Relaxed surfaces of Fe3Zr (P63/mmc)

Miller indices refer to the conventional cell with roughly a = 5.5 Å, c = 4.3 Å. A slab's termination, or an adsorbate's site, needn't be the most stable one. Unless it was free, the lattice is the bulk crystal's, which may come from another functional.

A (0001) slab (18 Fe and 6 Zr atoms, net moment 39.2 μB), relaxed in r2SCAN:
24
Lattice="5.3705 0 0 -2.6852 4.651 0 0 0 26.4984" pbc="T T F"
Zr 0.053 3.378 7.29
Fe 1.294 0.987 7.805
Fe 4.181 0.987 7.806
Fe 2.739 3.331 7.825
Fe -1.284 3.258 9.762
Fe 1.394 3.26 9.76
Fe 0.054 0.789 9.911
Zr 2.736 0.934 10.032
Fe 2.75 3.067 11.949
Zr 0.068 2.678 12.143
Fe 1.366 0.36 12.244
Fe 4.121 0.362 12.216
Fe -1.257 3.905 14.338
Fe 1.493 3.913 14.327
Zr 2.794 1.591 14.419
Fe 0.113 1.203 14.577
Zr 0.145 3.238 16.562
Fe 2.827 3.393 16.633
Fe 1.47 0.916 16.781
Fe 4.19 0.919 16.843
Fe -1.827 4.407 18.74
Fe -0.443 2.029 18.862
Fe 0.901 4.44 18.856
Zr 2.228 2.101 19.197
